Relaxed structures from a DFT study of the aqueous equilibrium [Zn(C2H7NO)(H2O)4]²⁺ + C2H7NO ⇌ [Zn(C2H7NO)2(H2O)2]²⁺ + 2 H2O; ligand, in any protonation state: ethanolamine

They can include metastable forms and fragments. Learned potentials proposed many of the starting structures.

A dissolved species (4 C, 20 H, 2 N, 5 O and 1 Zn atoms, charge +2, singlet), relaxed in B3LYP-D4 in a continuum of water:
32
pbc="F F F"
Zn -0.827 0.262 0.225
N -0.875 -1.533 -0.871
C 0.336 -2.369 -1.065
C 1.297 -1.826 -2.105
O 1.882 -0.581 -1.682
H -1.299 -1.341 -1.785
H -1.571 -2.094 -0.373
H 0.843 -2.477 -0.095
H 0.044 -3.376 -1.402
H 0.773 -1.674 -3.065
H 2.093 -2.57 -2.259
N -0.649 1.993 1.398
C 0.563 1.9 2.241
C 1.712 1.333 1.425
O 1.285 0.072 0.89
H -1.476 2.133 1.982
H -0.59 2.809 0.784
H 0.34 1.227 3.082
H 0.852 2.879 2.654
H 2.598 1.194 2.064
H 1.974 2.015 0.599
O -1.488 -0.821 2.059
O -2.919 0.598 -0.281
O -0.05 1.356 -1.544
H 0.713 0.788 -1.805
H -3.09 0.768 -1.222
H -2.176 -1.491 1.912
H -0.653 1.345 -2.304
H -0.761 -1.3 2.489
H 2.673 -0.4 -2.212
H 1.792 -0.15 0.078
H -3.347 1.331 0.19

A dissolved species (4 C, 18 H, 2 N, 4 O and 1 Zn atoms, charge +2, singlet), relaxed in B3LYP-D4 in a continuum of water:
29
pbc="F F F"
Zn -0.47 0.016 0.37
N -0.266 1.327 -1.275
C -0.996 0.791 -2.443
C -0.766 -0.705 -2.543
O -1.158 -1.275 -1.281
H 0.728 1.428 -1.495
H -0.603 2.264 -1.044
H -2.068 0.991 -2.294
H -0.685 1.274 -3.382
H 0.298 -0.926 -2.731
H -1.371 -1.134 -3.355
N 0.58 0.991 1.905
C 1.859 0.287 2.152
C 2.506 -0.088 0.832
O 1.555 -0.885 0.103
H 0.029 1.036 2.765
H 0.76 1.961 1.632
H 1.639 -0.623 2.728
H 2.558 0.903 2.739
H 2.755 0.814 0.249
H 3.427 -0.665 1.01
O -2.458 0.718 0.814
O -0.912 -1.691 1.637
H -0.243 -2.391 1.561
H -3.143 0.345 0.234
H -1.757 -2.126 1.438
H -0.864 -2.197 -1.222
H 1.832 -0.975 -0.822
H -2.763 0.536 1.717

A dissolved species (4 C, 22 H, 2 N, 6 O and 1 Zn atoms, charge +2, singlet), relaxed in B3LYP-D4 in a continuum of water:
35
pbc="F F F"
Zn -0.129 0.009 0.035
N 1.04 0.859 1.595
C 2.334 1.551 1.387
C 2.191 2.955 0.833
O 1.644 2.938 -0.498
H 0.422 1.466 2.142
H 1.207 0.048 2.196
H 2.869 1.644 2.345
H 2.956 0.938 0.719
H 1.536 3.558 1.487
H 3.187 3.423 0.813
N -1.262 -0.893 -1.499
C -2.411 -1.804 -1.279
C -2.087 -2.962 -0.354
O -0.891 -3.618 -0.807
H -1.582 -0.116 -2.083
H -0.569 -1.38 -2.075
H -2.758 -2.193 -2.251
H -3.234 -1.228 -0.833
H -2.933 -3.666 -0.361
H -1.939 -2.611 0.68
O -0.942 2.025 -0.368
O 1.464 0.397 -1.474
O -1.765 -0.184 1.517
O 0.81 -1.925 0.503
H 1.82 3.788 -0.931
H -0.841 -4.498 -0.404
H -0.13 2.563 -0.515
H -1.466 2.114 -1.179
H 1.22 0.274 -2.404
H 1.68 1.351 -1.378
H -1.625 -0.861 2.198
H -1.927 0.637 2.008
H 1.743 -1.946 0.241
H 0.369 -2.65 -0.005

A dissolved species (4 C, 16 H, 2 N, 3 O and 1 Zn atoms, charge +2, singlet), relaxed in B3LYP-D4 in a continuum of water:
26
pbc="F F F"
Zn 0.066 0.124 0.305
N -1.021 -1.606 0.203
C -0.223 -2.724 0.764
C 1.203 -2.639 0.253
O 1.688 -1.32 0.572
H -1.264 -1.799 -0.774
H -1.91 -1.517 0.702
H -0.654 -3.7 0.497
H -0.235 -2.627 1.859
H 1.829 -3.399 0.743
H 1.238 -2.789 -0.838
N 0.904 1.298 -1.146
C 0.182 2.592 -1.213
C -1.313 2.346 -1.147
O -1.56 1.571 0.043
H 0.855 0.817 -2.05
H 1.899 1.454 -0.964
H 0.426 3.143 -2.133
H 0.5 3.197 -0.351
H -1.658 1.784 -2.03
H -1.855 3.302 -1.093
O 0.412 0.874 2.189
H -0.352 1.286 2.627
H -2.466 1.224 0.04
H 2.521 -1.144 0.107
H 0.788 0.251 2.833

A dissolved species with 12 outer waters (4 C, 42 H, 2 N, 16 O and 1 Zn atoms, charge +2, singlet), relaxed in B3LYP-D4 in a continuum of water:
65
pbc="F F F"
Zn 0.433 0.015 0.131
N 0.776 0.952 -1.729
C 0.103 0.247 -2.837
C 0.224 -1.252 -2.639
O -0.27 -1.549 -1.327
H 1.781 1.011 -1.903
H 0.446 1.917 -1.675
H -0.958 0.533 -2.827
H 0.522 0.527 -3.816
H 1.275 -1.577 -2.718
H -0.368 -1.786 -3.398
N 1.398 1.198 1.571
C 2.548 0.468 2.136
C 3.396 -0.097 1.013
O 2.564 -0.9 0.157
H 0.741 1.443 2.314
H 1.714 2.077 1.144
H 2.166 -0.348 2.765
H 3.177 1.116 2.768
H 3.836 0.718 0.417
H 4.213 -0.709 1.426
O -1.476 1.039 0.3
O -0.154 -1.404 1.621
H 0.412 -2.208 1.607
H -2.122 0.545 -0.26
H -1.099 -1.693 1.58
H -0.12 -2.513 -1.115
H 2.979 -0.897 -0.748
H -1.878 1.016 1.209
O -2.918 -0.881 -0.997
H -2.039 -1.231 -1.268
H -3.515 -0.946 -1.778
O 3.803 2.208 -1.967
H 3.201 2.715 -1.369
H 3.777 2.678 -2.813
O -2.687 0.701 2.689
H -2.952 -0.208 2.431
H -3.518 1.204 2.859
O 0.198 -4.115 -0.81
H 0.804 -3.997 -0.041
H -0.581 -4.57 -0.455
O -2.846 -1.821 1.534
H -3.305 -2.652 1.723
H -3.047 -1.592 0.592
O 1.808 -3.276 1.206
H 2.428 -3.686 1.827
H 2.262 -2.486 0.821
O 3.898 -0.547 -2.135
H 3.888 0.44 -2.134
H 3.445 -0.805 -2.953
O 2.161 3.57 -0.211
H 1.182 3.654 -0.32
H 2.47 4.449 0.053
O -0.395 -0.029 4.113
H -0.137 -0.579 3.345
H -1.241 0.357 3.803
O -4.94 2.211 3.206
H -5.294 2.657 2.419
H -5.69 1.702 3.554
O -4.665 -1.025 -3.12
H -4.492 -0.37 -3.816
H -4.657 -1.878 -3.583
O -0.595 3.602 -0.332
H -1.072 3.933 -1.107
H -0.998 2.724 -0.132

A dissolved species with 12 outer waters (4 C, 44 H, 2 N, 17 O and 1 Zn atoms, charge +2, singlet), relaxed in B3LYP-D4 in a continuum of water:
68
pbc="F F F"
Zn 0.265 -0.694 0.471
N 0.591 -2.624 -0.339
C 1.923 -3.196 -0.648
C 2.556 -2.624 -1.903
O 2.86 -1.231 -1.757
H -0.003 -2.697 -1.171
H 0.141 -3.226 0.355
H 2.581 -3.039 0.218
H 1.835 -4.284 -0.805
H 1.878 -2.762 -2.764
H 3.483 -3.183 -2.105
N 0.317 1.208 1.349
C 1.63 1.452 1.979
C 2.741 1 1.049
O 2.517 -0.384 0.74
H -0.426 1.285 2.048
H 0.126 1.926 0.648
H 1.673 0.87 2.912
H 1.772 2.514 2.233
H 3.72 1.123 1.537
H 2.733 1.587 0.117
O -0.283 -1.537 2.417
O -1.819 -0.855 -0.022
O 0.586 0.224 -1.57
H 1.399 -0.24 -1.88
H -1.923 -0.805 -1.003
H -0.911 -2.279 2.264
H -0.162 -0.042 -2.153
H 0.418 -1.869 3.042
H 3.548 -0.961 -2.419
H 2.865 -0.61 -0.161
H -2.333 -0.08 0.34
O -1.987 3.163 -0.704
H -2.211 4.105 -0.523
H -1.036 3.144 -0.974
O -2.132 0.402 3.393
H -1.514 -0.306 3.115
H -2.556 0.7 2.562
O -2.756 5.762 -0.16
H -2.351 6.125 0.644
H -2.528 6.4 -0.854
O 1.614 -2.446 4.081
H 2.46 -2.313 3.58
H 1.707 -1.913 4.885
O 4.731 -0.534 -3.566
H 5.56 -0.236 -3.158
H 4.454 0.21 -4.125
O -2.343 -3.123 1.469
H -2.292 -2.398 0.804
H -2.12 -3.93 0.981
O 0.639 2.951 -1.501
H 0.692 1.969 -1.611
H 0.751 3.316 -2.391
O -5.439 0.907 -0.652
H -5.786 0.001 -0.684
H -6.221 1.472 -0.545
O -3.145 1.276 0.905
H -2.693 1.997 0.401
H -4.021 1.175 0.474
O 3.802 -2.012 2.53
H 4.07 -2.819 2.064
H 3.357 -1.457 1.843
O -1.826 -0.393 -2.705
H -2.458 0.379 -2.741
H -2.084 -1 -3.414
O -3.472 1.728 -2.537
H -2.946 2.308 -1.934
H -4.216 1.424 -1.975
